Relaxed structures: I4/mcm V5Si3(101) on P-31c Ti6O(10-10)

2 cells of V5Si3(101) on 2 of Ti6O(10-10), with [010] along [0001]; the film is strained by +1.0% and −2.5% in the plane and +0.9% along its normal. The learned potential PET-MAD placed the film on the substrate, for up to three pairs of terminations. DFT then relaxed up to 6 Å on each side of the interface, with the rest of the substrate held and the rest of the film rigid, and the same atoms of each slab alone.

The interface (12 O, 36 Si, 72 Ti and 60 V atoms), relaxed in r2SCAN+rVV10:
180
Lattice="0 9.4372 0 -10.1944 0 0 0 0 38.4" pbc="T T F"
O -10.185 7.078 7.001
O -5.087 7.078 7.001
Ti -8.707 1.253 7.07
Ti -3.61 1.253 7.07
Ti -6.582 3.466 7.073
Ti -1.485 3.466 7.073
Ti -8.684 5.857 7.064
Ti -3.586 5.857 7.064
Ti -6.587 8.302 7.051
Ti -1.49 8.302 7.051
Ti -6.056 5.842 8.347
Ti -0.959 5.842 8.347
Ti -9.215 8.318 8.343
Ti -4.118 8.318 8.343
O -7.645 2.36 8.396
O -2.548 2.36 8.396
Ti -5.946 1.101 8.517
Ti -0.849 1.101 8.517
Ti -9.343 3.613 8.522
Ti -4.245 3.613 8.522
Ti -8.466 1.135 9.889
Ti -3.369 1.135 9.889
Ti -6.818 3.584 9.885
Ti -1.721 3.584 9.885
Ti -6.726 8.269 9.949
Ti -1.628 8.269 9.949
Ti -8.565 5.88 9.952
Ti -3.468 5.88 9.952
Ti -5.948 1.14 11.409
Ti -0.851 1.14 11.409
Ti -9.339 3.579 11.414
Ti -4.242 3.579 11.414
Ti -5.976 5.834 11.383
Ti -0.879 5.834 11.383
O -7.645 7.077 11.385
O -2.548 7.077 11.385
Ti -9.314 8.318 11.381
Ti -4.217 8.318 11.381
Ti -8.481 5.841 12.842
Ti -3.383 5.841 12.842
Ti -6.811 8.315 12.842
Ti -1.714 8.315 12.842
Ti -8.514 1.123 12.861
Ti -3.417 1.123 12.861
O -5.097 2.359 12.855
O 0 2.359 12.855
Ti -6.778 3.596 12.861
Ti -1.681 3.596 12.861
Ti -5.957 1.124 14.293
Ti -0.849 1.124 14.286
Ti -9.4 3.614 14.323
Ti -4.29 3.616 14.338
Ti -0.875 5.851 14.309
Ti -9.359 8.324 14.339
Ti -5.925 5.838 14.353
Ti -4.263 8.306 14.367
Ti -1.786 3.582 15.705
O -10.156 7.085 15.746
Ti -6.803 8.277 15.703
Ti -1.644 8.32 15.729
Ti -3.36 1.067 15.821
Ti -6.917 3.58 15.755
Ti -8.508 5.857 15.765
O -5.101 7.096 15.807
Ti -8.567 1.037 15.885
Ti -3.407 5.888 16.008
Ti -6.037 1.175 17.135
Ti -0.835 5.858 17.124
O -7.765 2.331 17.23
O -2.561 2.375 17.202
Ti -4.306 3.496 17.245
Ti -5.941 5.834 17.227
Ti -0.865 1.18 17.253
Ti -9.395 3.66 17.302
Ti -9.548 8.252 17.428
Ti -4.51 8.335 17.385
Ti -1.991 8.039 18.334
Ti -7.062 8.457 18.427
Ti -6.797 3.459 18.542
Ti -1.827 3.799 18.49
Ti -8.162 5.846 18.733
Ti -3.097 1.142 18.756
Ti -8.641 1.302 18.876
Ti -3.732 5.906 18.988
V -5.354 0.924 19.765
V -0.189 5.655 19.809
Si -0.745 0.237 19.902
Si -9.08 3.548 20.093
Si -3.995 8.27 20.074
Si -5.848 4.989 20.231
V -4.107 3.247 20.307
V -9.214 7.937 20.266
V -1.171 2.611 20.545
V -6.28 7.384 20.518
Si -7.385 0.138 20.844
V -1.72 7.345 20.796
V -6.816 2.604 20.875
Si -2.244 4.864 20.887
V -2.852 0.772 21.352
V -7.995 5.483 21.367
V -9.348 1.348 21.728
V -4.209 6.071 21.77
Si -4.868 1.837 22.26
Si -9.986 6.567 22.265
V -5.429 8.851 22.401
V -0.327 4.133 22.456
Si -8.246 3.396 22.595
V -3.078 3.4 22.586
V -8.171 8.108 22.565
Si -3.137 8.121 22.571
V -5.832 4.093 22.739
V -0.755 8.835 22.661
Si -6.265 6.579 23.038
Si -1.171 1.862 23.052
V -7.062 1.312 23.302
V -1.957 6.034 23.311
V -3.172 0.805 23.956
V -8.264 5.527 23.965
Si -9.045 0.271 24.266
Si -3.935 4.995 24.292
V -9.51 2.705 24.618
V -4.407 7.429 24.609
Si -7.167 3.409 24.697
V -2.081 3.411 24.72
V -7.185 8.125 24.71
Si -2.06 8.137 24.681
V -4.803 2.721 24.814
V -9.899 7.441 24.806
Si -5.309 0.262 25.037
Si -0.207 4.984 25.045
V -0.926 0.805 25.465
V -6.024 5.524 25.465
V -7.269 1.304 26.06
V -2.172 6.022 26.06
Si -2.905 1.845 26.445
Si -8.002 6.563 26.445
V -8.503 4.121 26.681
V -3.406 8.839 26.681
Si -6.135 3.418 26.801
V -1.036 3.42 26.813
V -6.133 8.139 26.813
Si -1.038 8.137 26.801
V -3.791 4.121 26.898
V -8.889 8.839 26.898
Si -9.371 1.837 27.207
Si -4.274 6.555 27.207
V -5.041 1.299 27.513
V -10.138 6.018 27.513
V -1.15 0.787 28.192
V -6.247 5.506 28.192
Si -7.036 0.268 28.507
Si -1.938 4.987 28.507
V -7.477 2.727 28.749
V -2.379 7.445 28.749
Si -5.091 3.408 28.914
Si -10.188 8.126 28.914
V -0.053 3.383 28.978
V -5.15 8.101 28.978
Si -3.334 0.261 29.149
V -2.79 2.697 29.053
Si -8.431 4.98 29.149
V -7.887 7.416 29.053
V -9.126 0.769 29.745
V -4.029 5.488 29.745
V -5.264 1.318 30.238
V -0.167 6.037 30.238
Si -0.904 1.847 30.74
V -6.585 4.137 30.681
Si -6.002 6.566 30.74
V -1.488 8.855 30.681
V -1.825 4.128 30.947
V -6.922 8.846 30.947
V -9.181 3.564 31.034
V -4.084 8.283 31.034
Si -7.441 1.875 31.241
Si -4.18 3.431 31.199
Si -2.344 6.594 31.241
Si -9.277 8.15 31.199
V -3.147 1.218 31.467
V -8.244 5.936 31.467

The strained slab of I4/mcm V5Si3(101) alone (36 Si and 60 V atoms), relaxed in r2SCAN+rVV10:
96
Lattice="0 9.4372 0 -10.1944 0 0 0 0 25.6" pbc="T T F"
V -5.1 0.876 7.077
V -0.003 5.594 7.076
Si -0.762 0.301 7.318
Si -9.133 3.39 7.316
Si -5.859 5.019 7.318
Si -4.036 8.109 7.316
V -4.168 3.256 7.507
V -9.265 7.974 7.508
V -1.3 2.765 7.598
V -6.397 7.484 7.598
Si -7.333 0.295 7.812
V -6.715 2.755 7.811
Si -2.236 5.013 7.812
V -1.618 7.474 7.811
V -2.963 0.781 8.298
V -8.06 5.5 8.298
V -9.268 1.351 8.813
V -4.17 6.069 8.813
Si -4.868 1.835 9.397
Si -9.966 6.553 9.397
V -0.32 4.101 9.469
V -5.418 8.82 9.469
Si -8.211 3.425 9.609
V -3.051 3.439 9.565
Si -3.114 8.144 9.609
V -8.148 8.158 9.565
V -5.825 4.083 9.775
V -0.728 8.802 9.775
Si -1.177 1.832 10.033
Si -6.274 6.551 10.033
V -7.066 1.33 10.345
V -1.969 6.049 10.345
V -3.156 0.801 11.03
V -8.254 5.519 11.03
Si -9.02 0.259 11.334
Si -3.923 4.978 11.334
V -9.498 2.692 11.651
Si -7.163 3.402 11.735
V -2.076 3.387 11.747
V -4.401 7.41 11.651
V -7.174 8.105 11.747
Si -2.066 8.12 11.735
V -4.798 2.705 11.862
V -9.895 7.423 11.863
Si -5.31 0.246 12.077
Si -0.213 4.965 12.077
V -0.924 0.799 12.505
V -6.021 5.517 12.505
V -7.267 1.297 13.101
V -2.169 6.016 13.101
Si -2.902 1.838 13.485
Si -7.999 6.557 13.485
V -8.501 4.114 13.721
V -3.404 8.833 13.721
Si -6.133 3.412 13.842
Si -1.035 8.13 13.842
V -1.034 3.414 13.853
V -3.789 4.114 13.939
V -6.131 8.132 13.853
V -8.886 8.833 13.939
Si -9.369 1.83 14.248
Si -4.271 6.549 14.248
V -5.038 1.292 14.554
V -10.135 6.011 14.554
V -1.147 0.78 15.233
V -6.244 5.499 15.233
Si -7.033 0.261 15.548
Si -1.936 4.98 15.548
V -7.474 2.72 15.79
V -2.377 7.439 15.79
Si -5.089 3.401 15.955
V -0.05 3.376 16.018
Si -10.186 8.12 15.955
V -5.147 8.095 16.018
V -2.787 2.691 16.094
V -7.884 7.409 16.094
Si -3.331 0.254 16.189
Si -8.428 4.973 16.189
V -9.124 0.762 16.785
V -4.026 5.481 16.785
V -5.261 1.312 17.279
V -0.164 6.03 17.279
V -6.582 4.13 17.721
V -1.485 8.849 17.721
Si -0.902 1.841 17.781
Si -5.999 6.559 17.781
V -1.822 4.121 17.987
V -6.919 8.839 17.987
V -9.178 3.558 18.074
V -4.081 8.277 18.074
Si -4.178 3.425 18.239
Si -9.275 8.143 18.239
Si -7.438 1.868 18.281
Si -2.341 6.587 18.281
V -3.144 1.211 18.508
V -8.241 5.93 18.508

The interface (12 O, 36 Si, 72 Ti and 60 V atoms), relaxed in r2SCAN+rVV10:
180
Lattice="0 9.4372 0 -10.1944 0 0 0 0 38.4" pbc="T T F"
O -10.185 7.078 6.845
O -5.087 7.078 6.845
Ti -8.707 1.253 6.914
Ti -3.61 1.253 6.914
Ti -6.582 3.466 6.917
Ti -1.485 3.466 6.917
Ti -8.684 5.857 6.908
Ti -3.586 5.857 6.908
Ti -6.587 8.302 6.894
Ti -1.49 8.302 6.894
O -7.645 2.36 8.24
O -2.548 2.36 8.24
Ti -6.056 5.842 8.19
Ti -0.959 5.842 8.19
Ti -9.215 8.318 8.187
Ti -4.118 8.318 8.187
Ti -5.946 1.101 8.361
Ti -0.849 1.101 8.361
Ti -9.343 3.613 8.366
Ti -4.245 3.613 8.366
Ti -8.466 1.135 9.733
Ti -3.369 1.135 9.733
Ti -6.818 3.584 9.729
Ti -1.721 3.584 9.729
Ti -8.565 5.88 9.795
Ti -3.468 5.88 9.795
Ti -6.726 8.269 9.792
Ti -1.628 8.269 9.792
Ti -5.976 5.834 11.226
Ti -0.879 5.834 11.226
O -7.645 7.077 11.229
O -2.548 7.077 11.229
Ti -9.314 8.318 11.225
Ti -4.217 8.318 11.225
Ti -5.948 1.14 11.253
Ti -0.851 1.14 11.253
Ti -9.339 3.579 11.257
Ti -4.242 3.579 11.257
Ti -8.514 1.123 12.705
Ti -3.417 1.123 12.705
O -5.097 2.359 12.698
O 0 2.359 12.698
Ti -6.778 3.596 12.705
Ti -1.681 3.596 12.705
Ti -8.481 5.841 12.685
Ti -3.383 5.841 12.685
Ti -6.811 8.315 12.685
Ti -1.714 8.315 12.685
Ti -9.303 3.582 14.125
Ti -4.238 3.576 14.148
Ti -5.885 1.08 14.179
Ti -0.803 1.103 14.162
Ti -0.823 5.825 14.199
Ti -5.933 5.851 14.161
Ti -9.33 8.317 14.189
Ti -4.237 8.318 14.152
Ti -8.504 5.847 15.517
Ti -3.423 5.817 15.485
Ti -8.342 1.141 15.554
Ti -3.274 1.216 15.582
O -5.099 7.054 15.577
O -0.015 7.054 15.621
Ti -6.645 3.643 15.715
Ti -1.688 8.275 15.706
Ti -1.556 3.676 15.809
Ti -6.779 8.269 15.848
Ti -4.175 8.321 16.919
Ti -0.72 1.065 17.116
O -7.535 2.365 17.054
O -2.306 2.425 17.149
Ti -9.163 3.625 17.055
Ti -9.394 8.258 17.054
Ti -5.813 1.131 17.226
Ti -5.639 5.804 17.19
Ti -0.53 5.848 17.308
Ti -4.018 3.593 17.395
Ti -3.101 5.99 18.029
Ti -8.085 6.191 18.12
Ti -8.299 0.915 18.241
Ti -3.282 1.177 18.309
Ti -6.9 3.457 18.672
Ti -1.833 8.273 18.656
Ti -0.985 3.223 18.931
Ti -5.727 7.96 19.06
Si -10.022 7.044 19.615
Si -4.951 2.37 19.779
Si -1.563 0.916 20.025
V -4.314 4.741 20.046
V -1.659 5.511 20.015
Si -6.569 5.633 19.953
V -6.726 0.806 20.103
V -9.018 4.84 20.165
V -9.568 9.403 20.207
V -3.964 0.064 20.415
Si -8.737 2.378 20.376
Si -3.538 7.081 20.443
V -7.901 7.628 20.809
V -2.843 2.865 20.907
V -6.643 3.446 21.435
V -1.495 8.176 21.427
Si -0.773 3.945 21.692
Si -5.924 8.681 21.843
V -0.288 1.523 22.125
Si -7.708 5.547 22.135
V -5.377 6.248 22.093
Si -2.593 0.814 22.23
V -7.751 0.867 22.178
V -2.614 5.545 22.174
V -10.08 6.229 22.229
V -4.98 1.514 22.331
Si -4.521 3.981 22.607
Si -9.617 8.684 22.658
V -8.865 3.452 22.884
V -3.765 8.158 22.936
V -7.607 7.65 23.546
V -2.522 2.949 23.564
Si -6.879 2.425 23.914
Si -1.764 7.125 23.892
V -1.299 0.129 24.231
V -6.398 4.861 24.189
V -8.73 0.829 24.303
Si -3.645 0.839 24.312
V -3.636 5.549 24.294
Si -8.748 5.557 24.27
V -6.003 0.141 24.406
V -0.896 4.856 24.388
Si -0.405 2.407 24.66
Si -5.506 7.123 24.668
V -4.775 2.945 25.054
V -9.872 7.663 25.054
V -8.626 3.443 25.649
V -3.529 8.162 25.649
Si -2.796 3.984 26.034
Si -7.894 8.703 26.034
V -2.311 1.54 26.301
V -7.408 6.258 26.301
V -9.764 0.846 26.408
Si -4.663 0.822 26.411
Si -9.76 5.541 26.411
V -4.667 5.565 26.408
V -7.005 1.535 26.495
V -1.908 6.253 26.495
Si -6.527 3.976 26.795
Si -1.429 8.695 26.795
V -0.684 3.439 27.126
V -5.781 8.158 27.126
V -4.533 2.938 27.751
V -9.631 7.657 27.751
Si -8.871 2.416 28.089
Si -3.773 7.135 28.089
V -3.333 0.143 28.38
V -8.43 4.862 28.38
Si -5.699 0.84 28.527
V -0.568 0.839 28.53
V -5.665 5.557 28.53
Si -0.602 5.559 28.527
V -7.999 0.136 28.615
V -2.902 4.854 28.615
Si -2.405 2.401 28.809
Si -7.503 7.119 28.809
V -6.776 2.927 29.335
V -1.679 7.645 29.335
V -0.44 3.442 29.823
V -5.537 8.16 29.823
Si -4.734 4.054 30.209
Si -9.831 8.772 30.209
V -4.297 1.607 30.34
V -9.394 6.325 30.34
V -1.604 0.909 30.636
V -8.951 1.631 30.56
V -6.701 5.627 30.636
V -3.854 6.35 30.56
Si -6.632 0.747 30.856
Si -1.535 5.466 30.856
Si -8.527 4.055 31.012
Si -3.43 8.774 31.012
V -2.603 3.241 31.158
V -7.7 7.959 31.158
V -6.415 3.013 31.627
V -1.318 7.732 31.627

The strained slab of I4/mcm V5Si3(101) alone (36 Si and 60 V atoms), relaxed in r2SCAN+rVV10:
96
Lattice="0 9.4372 0 -10.1944 0 0 0 0 25.6" pbc="T T F"
Si -4.926 2.379 6.877
Si -10.024 7.098 6.877
Si -1.597 0.923 7.048
Si -6.694 5.641 7.048
V -9.471 0.075 7.233
V -6.727 0.781 7.154
V -4.374 4.793 7.233
V -1.629 5.499 7.154
V -4.009 0.19 7.415
V -9.106 4.908 7.415
Si -8.642 2.403 7.552
Si -3.544 7.121 7.552
V -2.793 2.983 7.931
V -7.89 7.702 7.931
V -6.604 3.469 8.401
V -1.507 8.188 8.401
Si -0.79 3.955 8.946
Si -5.888 8.673 8.946
V -7.704 0.845 9.229
Si -2.568 0.846 9.227
V -0.236 1.495 9.173
Si -7.665 5.564 9.227
V -2.607 5.564 9.229
V -5.333 6.214 9.173
V -4.948 1.485 9.348
V -10.045 6.204 9.348
Si -4.516 3.96 9.676
Si -9.614 8.678 9.676
V -8.829 3.457 9.975
V -3.732 8.176 9.975
V -2.522 2.946 10.632
V -7.619 7.665 10.632
Si -6.848 2.418 10.953
Si -1.751 7.137 10.953
V -1.281 0.138 11.266
V -6.378 4.857 11.266
V -8.709 0.827 11.364
Si -3.624 0.836 11.354
V -3.612 5.545 11.364
Si -8.721 5.555 11.354
V -5.98 0.145 11.478
V -0.883 4.864 11.478
Si -0.387 2.409 11.72
Si -5.484 7.127 11.72
V -4.755 2.945 12.118
V -9.852 7.663 12.118
V -8.606 3.443 12.714
V -3.509 8.162 12.714
Si -2.776 3.984 13.098
Si -7.873 8.703 13.098
V -2.291 1.54 13.365
V -7.388 6.258 13.365
V -9.744 0.846 13.472
Si -4.643 0.823 13.475
Si -9.74 5.541 13.475
V -4.647 5.565 13.472
V -6.985 1.535 13.559
V -1.888 6.254 13.559
Si -6.507 3.977 13.859
Si -1.409 8.695 13.859
V -0.664 3.44 14.191
V -5.761 8.158 14.191
V -4.513 2.939 14.816
V -9.611 7.657 14.816
Si -8.851 2.417 15.153
Si -3.753 7.135 15.153
V -3.312 0.144 15.444
V -8.41 4.862 15.444
Si -5.679 0.84 15.591
V -0.548 0.839 15.594
V -5.645 5.557 15.594
Si -0.582 5.559 15.591
V -7.979 0.136 15.679
V -2.882 4.854 15.679
Si -2.385 2.401 15.874
Si -7.483 7.12 15.874
V -6.756 2.927 16.4
V -1.659 7.646 16.4
V -0.42 3.442 16.888
V -5.517 8.16 16.888
Si -4.714 4.054 17.273
Si -9.811 8.773 17.273
V -4.277 1.607 17.404
V -9.374 6.326 17.404
V -8.931 1.632 17.625
V -3.834 6.35 17.625
V -1.584 0.909 17.7
V -6.681 5.628 17.7
Si -6.612 0.748 17.92
Si -1.515 5.466 17.92
Si -8.507 4.055 18.076
Si -3.41 8.774 18.076
V -2.583 3.241 18.222
V -7.68 7.96 18.222
V -6.395 3.013 18.692
V -1.298 7.732 18.692

The interface (12 O, 36 Si, 72 Ti and 60 V atoms), relaxed in r2SCAN+rVV10:
180
Lattice="0 9.4372 0 -10.1944 0 0 0 0 38.4" pbc="T T F"
O -10.185 7.078 6.916
O -5.087 7.078 6.916
Ti -8.707 1.253 6.985
Ti -3.61 1.253 6.985
Ti -6.582 3.466 6.988
Ti -1.485 3.466 6.988
Ti -8.684 5.857 6.979
Ti -3.586 5.857 6.979
Ti -6.587 8.302 6.966
Ti -1.49 8.302 6.966
O -7.645 2.36 8.311
O -2.548 2.36 8.311
Ti -6.056 5.842 8.262
Ti -0.959 5.842 8.262
Ti -9.215 8.318 8.259
Ti -4.118 8.318 8.259
Ti -5.946 1.101 8.432
Ti -0.849 1.101 8.432
Ti -9.343 3.613 8.437
Ti -4.245 3.613 8.437
Ti -8.466 1.135 9.805
Ti -3.369 1.135 9.805
Ti -6.818 3.584 9.801
Ti -1.721 3.584 9.801
Ti -8.565 5.88 9.867
Ti -3.468 5.88 9.867
Ti -6.726 8.269 9.864
Ti -1.628 8.269 9.864
Ti -5.948 1.14 11.325
Ti -0.851 1.14 11.325
Ti -9.339 3.579 11.329
Ti -4.242 3.579 11.329
Ti -5.976 5.834 11.298
Ti -0.879 5.834 11.298
O -7.645 7.077 11.3
O -2.548 7.077 11.3
Ti -9.314 8.318 11.296
Ti -4.217 8.318 11.296
Ti -8.514 1.123 12.776
Ti -3.417 1.123 12.776
O -5.097 2.359 12.77
O 0 2.359 12.77
Ti -6.778 3.596 12.776
Ti -1.681 3.596 12.776
Ti -8.481 5.841 12.757
Ti -3.383 5.841 12.757
Ti -6.811 8.315 12.757
Ti -1.714 8.315 12.757
Ti -5.968 1.122 14.197
Ti -0.857 1.118 14.187
Ti -9.387 3.588 14.244
Ti -5.927 5.861 14.237
Ti -0.862 5.855 14.234
Ti -4.297 3.592 14.27
Ti -9.331 8.327 14.286
Ti -4.244 8.321 14.287
Ti -3.341 1.066 15.731
Ti -6.864 3.6 15.653
Ti -1.739 3.58 15.67
Ti -8.533 5.82 15.676
O -10.16 7.08 15.698
O -5.064 7.084 15.695
Ti -6.76 8.284 15.682
Ti -1.632 8.326 15.672
Ti -8.492 1.066 15.803
Ti -3.419 5.814 15.788
Ti -5.953 1.185 17.056
Ti -0.785 1.19 17.081
O -2.502 2.334 17.142
Ti -5.93 5.868 17.11
Ti -0.902 5.874 17.073
O -7.67 2.353 17.176
Ti -9.354 3.571 17.211
Ti -4.205 3.471 17.324
Ti -9.375 8.216 17.32
Ti -4.348 8.224 17.292
Ti -6.696 3.587 18.439
Ti -1.647 8.302 18.388
Ti -1.645 3.611 18.538
Ti -6.755 8.403 18.535
Ti -3.123 1.004 18.601
Ti -8.263 5.735 18.58
Ti -8.587 1.252 18.812
Ti -3.66 5.828 18.911
V -5.239 1.651 19.509
V -0.146 6.366 19.498
V -1.043 1.31 20.04
V -6.157 6.074 20.001
Si -5.144 3.905 20.513
Si -0.039 8.605 20.484
V -10.174 3.734 20.557
V -5.093 8.463 20.564
Si -6.975 0.594 20.681
Si -1.873 5.297 20.659
V -2.415 7.827 20.732
V -7.505 3.111 20.763
V -2.861 3.072 20.787
V -7.959 7.799 20.785
Si -3.264 0.686 21.166
Si -8.358 5.407 21.159
V -9.16 1.205 21.573
V -4.049 5.929 21.591
V -5.28 1.744 22.137
V -0.184 6.461 22.12
Si -0.946 2.277 22.447
Si -6.045 6.998 22.444
V -6.477 4.524 22.749
V -1.377 9.239 22.734
V -9.283 3.837 22.804
Si -4.17 3.811 22.802
Si -9.267 8.527 22.794
V -4.183 8.551 22.806
V -1.815 4.506 23.015
V -6.909 9.227 23.024
Si -7.401 2.26 23.249
Si -2.294 6.98 23.249
V -3.044 1.725 23.585
V -8.143 6.442 23.584
V -9.386 1.206 24.205
V -4.284 5.926 24.209
Si -5.016 0.67 24.575
Si -10.117 5.392 24.571
V -5.508 3.123 24.847
V -0.411 7.843 24.842
V -8.261 3.809 24.955
Si -3.175 3.823 24.952
Si -8.275 8.542 24.951
V -3.162 8.525 24.955
V -0.814 3.123 25.057
V -5.912 7.842 25.056
Si -1.3 0.67 25.329
Si -6.398 5.389 25.329
V -7.128 1.213 25.714
V -2.031 5.931 25.714
V -3.277 1.711 26.309
V -8.374 6.43 26.309
Si -9.112 2.247 26.684
Si -4.015 6.966 26.684
V -4.508 4.528 26.943
V -9.606 9.247 26.943
V -7.24 3.82 27.055
Si -2.15 3.82 27.054
V -9.999 4.525 27.148
Si -7.247 8.539 27.054
V -2.143 8.539 27.055
V -4.902 9.243 27.148
Si -5.375 2.241 27.46
Si -0.278 6.96 27.46
V -1.041 1.709 27.773
V -6.138 6.428 27.773
V -7.369 1.195 28.435
V -2.272 5.913 28.435
Si -3.051 0.685 28.733
Si -8.149 5.404 28.733
V -3.48 3.146 29.035
V -8.577 7.864 29.035
V -8.978 3.129 29.23
V -6.239 3.8 29.206
Si -1.101 3.818 29.166
V -3.881 7.848 29.23
Si -6.199 8.536 29.166
V -1.141 8.519 29.206
Si -9.519 0.69 29.482
Si -4.422 5.409 29.482
V -5.137 1.206 30.004
V -0.039 5.925 30.004
V -1.358 1.677 30.465
V -6.455 6.396 30.465
Si -7.198 2.246 30.893
Si -2.101 6.964 30.893
V -2.538 4.499 30.968
V -7.635 9.218 30.968
V -8.001 4.628 31.185
V -2.904 9.346 31.185
Si -0.144 3.757 31.346
V -5.298 3.885 31.256
Si -5.241 8.476 31.346
V -0.201 8.604 31.256
Si -3.475 2.322 31.526
Si -8.573 7.04 31.526

The strained slab of I4/mcm V5Si3(101) alone (36 Si and 60 V atoms), relaxed in r2SCAN+rVV10:
96
Lattice="0 9.4372 0 -10.1944 0 0 0 0 25.6" pbc="T T F"
V -4.961 1.604 6.901
V -10.058 6.322 6.901
V -1.056 1.419 7.323
V -6.153 6.137 7.323
Si -7.065 0.593 7.528
Si -1.968 5.312 7.528
Si -5.179 3.862 7.644
Si -0.082 8.581 7.644
V -7.5 2.997 7.941
V -0.13 3.721 7.886
V -2.403 7.715 7.941
V -5.228 8.44 7.886
V -2.825 3.058 8.154
V -7.923 7.777 8.154
Si -3.22 0.607 8.283
Si -8.317 5.326 8.283
V -9.2 1.188 8.661
V -4.103 5.907 8.661
V -5.273 1.707 9.211
V -0.175 6.426 9.211
Si -0.927 2.232 9.723
Si -6.024 6.95 9.723
V -6.511 4.483 9.867
V -1.414 9.201 9.867
V -9.272 3.808 9.987
Si -4.212 3.802 9.984
Si -9.309 8.521 9.984
V -4.175 8.527 9.987
V -1.843 4.486 10.14
V -6.94 9.205 10.14
Si -7.395 2.219 10.415
Si -2.297 6.937 10.415
V -3.059 1.695 10.77
V -8.156 6.414 10.77
V -9.387 1.192 11.39
V -4.29 5.91 11.39
Si -5.036 0.65 11.729
Si -10.133 5.369 11.729
V -5.511 3.097 12.035
V -0.414 7.815 12.035
V -8.27 3.78 12.121
Si -3.175 3.802 12.116
Si -8.272 8.521 12.116
V -3.173 8.499 12.121
V -0.814 3.099 12.241
V -5.911 7.818 12.241
Si -1.306 0.644 12.497
Si -6.403 5.362 12.497
V -7.133 1.186 12.882
V -2.036 5.905 12.882
V -3.282 1.685 13.477
V -8.379 6.404 13.477
Si -9.117 2.221 13.852
Si -4.02 6.94 13.852
V -4.514 4.502 14.111
V -9.611 9.221 14.111
V -7.246 3.794 14.223
Si -2.155 3.794 14.222
Si -7.252 8.512 14.222
V -2.148 8.512 14.223
V -10.004 4.498 14.315
V -4.907 9.217 14.315
Si -5.38 2.215 14.628
Si -0.283 6.933 14.628
V -1.046 1.683 14.941
V -6.143 6.402 14.941
V -7.374 1.169 15.603
V -2.277 5.887 15.603
Si -3.057 0.659 15.901
Si -8.154 5.377 15.901
V -3.485 3.119 16.202
V -8.583 7.838 16.202
Si -1.107 3.791 16.334
Si -6.204 8.51 16.334
V -8.983 3.103 16.398
V -6.244 3.774 16.374
V -3.886 7.821 16.398
V -1.147 8.493 16.374
Si -9.525 0.664 16.65
Si -4.427 5.382 16.65
V -5.142 1.18 17.172
V -0.045 5.898 17.172
V -1.363 1.651 17.633
V -6.461 6.369 17.633
Si -7.203 2.219 18.061
V -2.543 4.473 18.136
Si -2.106 6.938 18.061
V -7.64 9.191 18.136
V -5.303 3.859 18.424
V -8.006 4.601 18.353
V -0.206 8.578 18.424
V -2.909 9.32 18.353
Si -0.149 3.731 18.514
Si -5.247 8.45 18.514
Si -3.481 2.295 18.694
Si -8.578 7.014 18.694
